Relaxed structures: LuPt on amorphous HfO2

The learned potential PET-MAD made the oxide and the electrode by melting and quenching. DFT then relaxed the atoms toward forces of 0.1 eV/Å.

A periodic stack of oxide and electrode (Hf42Lu27O84Pt27), relaxed in r2SCAN:
180
Lattice="10.5 0 0 0 10.5 0 0 0 25.5396" pbc="T T T"
O 3.673 4.007 0.128
O 8.377 3.395 0.295
Hf 6.409 2.899 0.507
O 9.858 5.455 0.674
Hf 5.241 10.385 0.819
Hf 5.796 6.894 0.902
O 4.116 8.711 0.911
O 1.556 8.66 0.952
O 4.63 1.868 1.134
O 6.802 8.902 1.144
Hf 10.262 3.614 1.417
O 3.916 6.27 1.352
O 9.598 8.216 1.475
O 7.559 6.051 1.579
Hf 0.565 6.845 1.587
Hf 0.066 10.132 1.617
O 2.144 0.576 1.655
O 1.871 3.151 1.678
O 7.02 1.786 2.245
O 5.626 4.005 2.249
Hf 3.584 4.458 2.203
O 10.254 1.679 2.304
Hf 2.899 9.325 2.699
O 8.774 10.112 2.725
O 0.661 5.086 2.762
Hf 7.989 8.122 2.809
O 4.737 10.466 2.766
O 6.069 7.084 3.028
O 1.781 7.489 3.123
O 8.749 3.707 3.271
Hf 1.757 1.796 3.405
Hf 5.363 1.917 3.41
O 3.531 2.787 3.503
Hf 7.159 5.062 3.453
Hf 8.529 1.389 3.609
O 0.883 10.032 3.633
O 8.809 6.466 3.825
O 3.716 5.315 4.09
O 3.846 8.417 4.243
O 7.17 8.917 4.497
O 2.935 0.59 4.609
O 0.549 2.877 4.59
O 6.086 3.573 4.64
Hf 10.251 4.699 4.594
O 6.745 1.108 4.699
Hf 2.545 6.835 4.845
Hf 5.584 7.727 4.892
O 9.082 0.383 5.33
O 6.562 5.95 5.251
O 1.084 5.718 5.716
Hf 0.27 9.729 5.671
Hf 4.941 4.563 5.93
O 1.675 8.313 5.986
O 8.895 4.817 6.114
O 4.21 6.635 6.156
Hf 7.15 10.29 6.23
O 9.538 8.14 6.345
Hf 3.271 0.954 6.513
O 3.7 2.94 6.552
Hf 8.091 6.697 6.728
O 5.149 0.232 6.753
O 6.505 8.189 6.79
O 1.216 0.539 6.884
Lu 0.778 7.016 7.545
Lu 8.339 3.519 7.794
Lu 4.838 7.281 8.115
Pt 6.064 4.835 8.433
Pt 8.033 0.703 8.55
Lu 3.501 3.59 8.728
Pt 2.741 9.079 8.834
Lu 5.261 0.369 9.025
Lu 1.013 0.757 9.122
Pt 9.054 6.38 9.208
Pt 2.639 6.211 9.591
Lu 8.036 8.85 9.955
Pt 9.388 2.364 10.115
Pt 5.384 2.733 10.563
Pt 6.16 6.897 10.564
Lu 0.752 4.454 10.693
Lu 0.632 7.962 10.705
Lu 7.638 4.545 10.875
Pt 2.585 2.265 10.959
Lu 3.869 8.311 11.134
Pt 4.471 0.399 11.834
Lu 4.281 5.011 11.775
Lu 7.399 1.484 12.121
Pt 1.863 10.15 12.238
Pt 9.45 9.768 12.295
Pt 9.786 6.177 12.389
Pt 6.658 9.392 12.374
Pt 9.43 3.396 12.684
Pt 2.123 6.504 12.723
Lu 7.301 6.905 13.203
Pt 1.877 3.723 13.326
Pt 6.386 3.887 13.374
Lu 0.361 1.387 13.905
Lu 4.151 2.132 13.859
Lu 0.596 8.409 14.027
Lu 4.186 8.906 14.179
Pt 8.256 2.315 14.913
Lu 10.033 4.861 14.961
Lu 7.859 9.953 14.967
Lu 2.933 5.424 15.26
Pt 5.476 6.694 15.257
Pt 5.157 0.277 15.826
Pt 8.299 6.806 15.995
Pt 10.28 0.051 16.285
Pt 1.27 2.815 16.332
Lu 6.701 4.33 16.258
Pt 2.857 7.909 16.395
Lu 2.463 0.15 16.733
Lu 0.13 7.912 17.11
Lu 5.716 8.351 17.434
Lu 8.838 2.168 17.614
Pt 4.712 5.511 17.698
Pt 6.125 1.62 17.801
Lu 3.555 3.153 17.881
O 7.853 4.102 18.204
O 2.822 0.91 18.74
Hf 8.407 5.989 18.85
O 10.313 6.87 18.889
O 7.343 7.757 18.898
Hf 1.094 1.914 19.343
O 5.289 9.421 19.27
Hf 6.175 3.728 19.547
O 1.921 3.757 19.529
O 9.633 1.83 19.657
Hf 4.457 0.592 20.045
O 4.369 2.744 19.971
Hf 1.035 5.796 20.165
O 2.891 6.481 20.168
O 9.624 4.981 20.362
O 7.149 5.361 20.372
Hf 6.857 8.864 20.467
O 8.725 9.79 20.623
O 3.123 9.599 21.039
Hf 8.388 1.248 21.199
O 1.859 1.662 21.204
O 7.21 2.909 21.19
O 6.365 0.316 21.281
Hf 3.026 3.397 21.467
O 0.853 7.449 21.514
O 5.246 7.83 21.599
Hf 3.167 7.653 21.682
O 7.993 7.704 21.822
Hf 8.423 4.467 21.859
O 1.386 4.65 21.864
O 4.606 4.511 21.956
Hf 9.865 8.702 22.024
O 4.172 1.289 22.116
O 0.287 0.013 22.42
O 9.474 2.673 22.393
Hf 2.48 0.2 22.699
Hf 6.475 7.304 23.104
O 8.213 0.61 23.225
O 7.048 5.325 23.18
Hf 5.85 0.883 23.333
O 2.88 6.16 23.397
O 9.65 5.207 23.496
O 2.638 8.791 23.491
O 2.79 3.339 23.569
Hf 1.176 4.849 23.842
O 6.34 9.321 23.755
Hf 10.129 1.418 23.87
Hf 4.643 4.661 23.92
O 9.502 8.611 23.909
O 5.737 2.812 24.06
O 1.581 0.999 24.347
O 4.912 6.902 24.468
O 4.146 0.497 24.577
O 7.521 7.315 24.902
Hf 8.036 9.475 24.923
O 0.486 3.173 25
Hf 8.213 5.387 25.077
Hf 2.957 7.582 25.061
O 6.758 0.806 25.334
O 1.518 6.227 25.44
O 9.579 0.307 25.522
Hf 2.821 2.133 25.535
O 6.154 4.931 25.461

A periodic stack of oxide and electrode (Hf42Lu27O84Pt27), relaxed in r2SCAN:
180
Lattice="10.5 0 0 0 10.5 0 0 0 25.3834" pbc="T T T"
O 1.083 9.156 0.003
O 5.977 3.91 0.056
O 5.229 9.52 0.073
Hf 1.48 0.677 0.34
O 7.314 5.98 0.253
O 9.725 7.439 0.402
O 7.782 9.194 0.455
Hf 5.124 5.835 0.614
O 9.759 0.483 0.663
O 3.511 7.457 0.677
Hf 8.13 4.062 0.944
Hf 1.417 7.333 0.89
Hf 4.268 2.907 1.024
O 5.838 1.421 1.179
Hf 7.941 7.484 1.425
O 2.296 3.313 1.58
O 1.063 5.488 1.59
O 2.79 10.014 1.664
Hf 4.47 8.974 1.906
O 9.907 3.362 1.969
O 5.898 7.38 2.085
O 4.69 4.7 2.174
O 1.052 1.055 2.357
O 7.733 2.681 2.533
Hf 9.524 1.293 2.643
O 7.687 5.345 2.702
O 0.906 8.001 2.832
O 4.299 2.274 2.967
O 7.875 0.19 3.128
Hf 1.024 4.012 3.079
Hf 6.194 1.496 3.26
O 5.175 10.187 3.287
O 8.478 7.811 3.362
Hf 1.628 9.905 3.402
O 3.462 8.389 3.761
O 2.468 5.366 3.969
O 10.198 10.151 4.026
Hf 4.062 4.014 4.058
O 10.091 5.157 4.148
Hf 8.299 3.969 4.226
Hf 6.648 6.675 4.183
Hf 10.256 7.127 4.326
O 2.121 2.897 4.4
O 6.128 3.304 4.439
O 9.695 2.42 4.467
O 4.9 5.891 4.711
O 2.729 0.114 4.924
Hf 8.275 9.621 4.876
O 6.491 8.513 5.015
Hf 3.144 6.947 5.097
O 6.382 0.717 5.262
Hf 4.754 9.79 5.3
O 7.709 5.63 5.43
O 1.263 7.319 5.662
O 9.314 8.071 5.824
Hf 2.582 1.825 6.003
O 4.053 3.27 5.988
O 7.903 3.191 6.114
O 4.124 8.203 6.41
Hf 5.869 2.452 6.457
O 8.677 0.15 6.556
O 4.357 0.835 6.727
Hf 9.454 1.971 6.68
O 0.945 1.845 7.112
Lu 7.88 4.849 7.656
Lu 0.134 7.507 7.652
Lu 4.094 7.737 8.57
Lu 7.965 10.091 8.668
Lu 4.288 0.602 8.901
Pt 5.657 3.299 8.943
Pt 0.018 4.804 8.955
Pt 8.399 2.273 9.051
Pt 2.087 9.445 9.11
Lu 2.976 4.434 9.349
Lu 0.764 1.709 9.425
Pt 8.49 6.742 9.596
Pt 10.133 9.173 9.924
Pt 5.77 9.26 10.206
Lu 6.133 5.536 10.59
Pt 3.229 2.152 10.87
Lu 0.61 6.784 11.065
Lu 8.989 3.872 11.215
Pt 3.628 6.449 11.154
Pt 9.162 0.854 11.345
Lu 6.197 1.678 11.322
Pt 1.181 4.101 11.642
Lu 7.989 8.503 11.722
Lu 2.924 9.353 11.788
Pt 10.462 9.26 12.811
Pt 5.744 9.882 12.891
Lu 0.915 1.679 12.995
Lu 3.837 4.079 12.978
Pt 7.724 5.946 12.991
Pt 3.521 1.105 13.359
Pt 6.704 3.401 13.409
Pt 2.097 7.038 13.389
Lu 5.218 7.254 13.562
Lu 8.205 0.833 13.928
Lu 0.053 4.963 14.246
Lu 8.633 7.866 14.834
Pt 3.637 9.253 14.944
Lu 5.31 1.655 15.29
Pt 2.665 3.164 15.334
Pt 3.847 5.741 15.412
Pt 10.348 2.416 15.46
Pt 6.35 9.391 15.495
Pt 10.261 9.982 15.486
Lu 6.696 5.095 15.904
Lu 1.333 7.762 15.944
Lu 2.084 0.659 16.167
Pt 7.727 2.543 16.363
Pt 1.416 5.055 16.793
Pt 9.407 6.147 16.755
Pt 7.129 7.428 17.345
Lu 8.149 10.377 17.332
Lu 4.387 7.947 17.362
Lu 3.787 4.031 17.852
Lu 9.885 3.652 17.953
O 2.111 8.097 18.131
O 2.09 0.527 18.31
O 4.734 2.12 18.696
Hf 6.681 2.768 18.786
O 3.888 6.067 18.803
O 9.652 0.114 18.875
Hf 1.79 6.342 19.107
Hf 0.899 9.529 19.113
Hf 5.931 6.13 19.443
O 6.997 0.664 19.472
O 2.463 3.182 19.513
O 5.192 8.421 19.493
O 8.729 2.617 19.658
Hf 3.207 1.311 19.788
O 10.463 4.465 19.945
O 0.273 7.64 19.935
O 7.008 4.41 20.039
Hf 8.8 0.755 20.55
O 2.344 9.817 20.553
Hf 5.92 9.735 20.68
O 7.522 6.923 20.827
O 2.326 5.54 21.015
O 7.896 9.49 21.13
O 10.38 9.944 21.138
O 4.657 0.738 21.217
Hf 1.41 3.698 21.197
Hf 8.712 4.157 21.154
Hf 9.296 7.939 21.316
O 5.038 6.008 21.46
O 2.311 1.829 21.647
O 9.75 5.852 21.992
O 10.223 2.836 22.076
O 7.855 2.398 22.173
Hf 1.546 9.459 22.375
O 5.635 8.73 22.528
Hf 6.585 6.764 22.586
Hf 3.428 5.634 22.709
O 4.653 3.536 22.776
O 2.793 7.674 22.836
O 7.466 4.921 22.903
Hf 3.794 1.661 22.996
O 0.019 8.209 23.022
O 2.022 4.141 23.138
O 8.241 7.664 23.436
Hf 6.501 3.22 23.471
O 3.133 10.197 23.455
O 8.391 0.201 23.733
O 0.471 0.3 23.671
O 5.717 1.274 23.713
Hf 9.612 1.913 23.792
Hf 9.705 6.225 23.93
Hf 4.244 8.578 23.927
O 5.028 6.606 24.015
O 1.175 6.229 24.532
Hf 9.59 9.329 24.656
O 9.603 4.487 24.905
O 3.221 1.78 25.012
O 0.663 2.438 24.964
O 7.929 2.413 24.975
Hf 6.811 0.41 25.142
Hf 1.52 4.259 25.248
O 3.543 4.746 25.157

A periodic stack of oxide and electrode (Hf42Lu27O84Pt27), relaxed in r2SCAN:
180
Lattice="10.5 0 0 0 10.5 0 0 0 26.256" pbc="T T T"
Hf 8.299 4.421 0.225
Hf 8.496 9.22 0.18
Hf 3.534 3.631 0.274
O 9.997 7.925 0.497
Hf 5.746 6.57 0.569
O 2.049 10.493 0.662
O 7.255 0.377 0.963
O 4.596 0.033 1.145
O 5.179 2.703 1.089
O 2.088 4.975 1.13
O 1.875 7.591 1.106
O 6.912 8.264 1.188
O 10.066 4.858 1.333
O 10.479 2.087 1.406
O 7.222 5.46 1.599
O 4.34 7.813 1.562
O 2.575 2.492 1.844
O 4.651 5.205 2.073
O 7.866 3.196 2.224
O 9.276 9.776 2.162
Hf 8.742 1.318 2.272
Hf 0.959 3.684 2.395
Hf 3.052 6.484 2.409
Hf 6.059 9.675 2.416
Hf 2.947 0.567 2.526
Hf 0.138 8.227 2.517
Hf 5.851 3.712 2.778
O 9.179 7.007 3.002
O 1.597 9.664 3.142
O 7.117 0.594 3.416
Hf 8.578 5.254 3.459
O 1.338 6.754 3.513
O 4.335 9.92 3.634
O 2.31 4.367 3.872
O 4.758 2.66 4.011
O 10.074 3.88 3.964
O 9.563 1.135 4.093
O 6.627 8.732 4.188
O 6.747 4.714 4.314
O 3.782 7.021 4.291
O 2.227 1.314 4.412
O 10.166 8.863 4.826
Hf 8.256 10.006 4.775
Hf 1.367 10.024 5.137
Hf 2.341 5.903 5.211
Hf 4.81 8.615 5.218
Hf 3.316 2.934 5.367
O 8.516 6.007 5.41
Hf 10.211 2.501 5.662
O 7.792 0.946 6.091
O 3.702 4.78 6.096
O 2.749 8.937 6.126
O 0.278 0.679 6.353
O 1.398 3.359 6.376
Hf 6.744 5.341 6.361
O 5.725 7.118 6.395
O 0.904 6.367 6.531
Hf 9.53 7.342 6.559
O 8.273 8.972 6.608
O 5.473 9.895 6.636
O 3.991 1.875 6.952
Hf 6.077 1.368 7.075
O 6.234 3.508 7.178
Pt 8.899 3.409 7.717
Lu 9.287 0.132 7.844
Lu 0.659 4.772 8.039
Lu 6.525 8.429 7.972
Lu 2.44 8.615 8.374
Pt 8.29 6.039 8.594
Lu 2.829 2.153 8.814
Pt 10.303 8.02 9.067
Lu 6.487 3.748 9.448
Pt 7.287 0.987 9.502
Pt 1.036 0.126 9.604
Pt 4.484 7.984 10.133
Lu 9.8 2.498 10.186
Lu 5.036 0.075 10.574
Pt 1.635 3.834 10.674
Lu 6.96 6.872 10.955
Pt 4.313 2.783 11.11
Lu 9.164 9.596 11.125
Lu 0.031 6.074 11.178
Lu 3.538 5.674 11.293
Pt 1.723 8.361 11.297
Pt 8.32 4.467 11.596
Lu 1.778 0.679 12.127
Lu 7.266 2.04 12.408
Pt 5.847 4.79 12.648
Pt 6.591 9.361 12.595
Pt 10.475 2.665 12.922
Pt 8.81 7.42 12.941
Pt 4.496 0.902 13.172
Lu 3.836 8.553 13.156
Pt 9.23 0.124 13.667
Lu 2.849 3.39 13.705
Lu 0.543 8.504 14.04
Pt 3.903 5.93 14.218
Lu 9.475 4.875 14.391
Lu 6.546 7.062 14.433
Pt 2.664 10.38 14.93
Lu 6.574 0.033 15.123
Pt 8.289 2.317 15.127
Lu 5.99 3.983 15.388
Lu 0.532 1.582 15.555
Pt 1.546 5.104 15.552
Pt 2.444 7.681 15.658
Pt 8.578 8.557 15.8
Pt 4.086 1.991 15.907
Pt 7.992 5.809 16.46
Pt 0.82 9.534 16.944
Pt 6.436 1.949 17.236
Lu 0.114 6.849 17.252
Lu 2.504 3.529 17.645
Lu 3.415 10.465 17.739
Lu 8.885 3.304 17.801
Lu 8.618 10.261 18
Pt 0.7 1.454 18.335
O 0.37 7.149 19.364
O 3.025 9.208 19.549
Hf 0.967 9.171 19.634
O 3.067 3.544 19.709
O 4.497 0.824 19.777
Hf 6.199 2.124 19.773
O 8.414 2.879 19.89
O 7.529 0.551 20.037
O 9.378 9.496 20
O 6.242 8.338 20.162
O 6.283 4.104 20.488
O 8.393 5.902 20.524
Hf 2.673 1.702 20.561
Hf 9.527 1.251 20.682
O 4.367 6.146 20.662
O 0.941 0.485 20.78
Hf 6.283 6.368 20.883
Hf 4.594 9.448 20.884
Hf 10.376 6.611 21.239
Hf 3.35 4.632 21.441
Hf 7.815 9.28 21.388
Hf 8.117 4.058 21.557
O 1.142 8.253 21.638
O 1.389 5.283 21.718
O 4.198 2.578 21.859
O 3.2 0.233 22.045
O 6.059 10.206 22.092
O 9.63 2.698 22.17
O 8.771 0.275 22.43
O 1.887 2.775 22.415
O 9.161 7.842 22.354
O 6.677 7.756 22.559
O 4.059 8.516 22.639
O 9.515 5.234 22.746
O 6.876 5.405 22.68
O 7.168 2.938 23.062
Hf 2.171 9.172 23.067
O 4.21 4.893 23.181
Hf 0.566 3.984 23.351
Hf 3.309 1.688 23.566
Hf 8.181 6.663 23.741
Hf 5.788 9.122 23.893
Hf 8.462 1.63 23.976
O 1.595 0.412 24.066
Hf 5.763 4.281 24.102
O 6.891 0.323 24.57
O 10.097 2.735 24.744
O 1.363 5.227 24.681
O 4.763 2.589 24.788
O 2.121 8.243 24.807
O 7.692 8.324 24.809
O 4.277 10.469 24.773
O 2.288 2.607 25.269
O 6.943 5.583 25.258
O 9.349 5.791 25.304
O 4.989 7.966 25.39
O 9.502 0.289 25.505
O 7.435 2.776 25.647
Hf 0.795 1.221 25.791
O 4.604 5.116 25.782
Hf 5.761 1.201 26.008
Hf 0.651 6.185 26.214
Hf 3.312 8.918 26.243
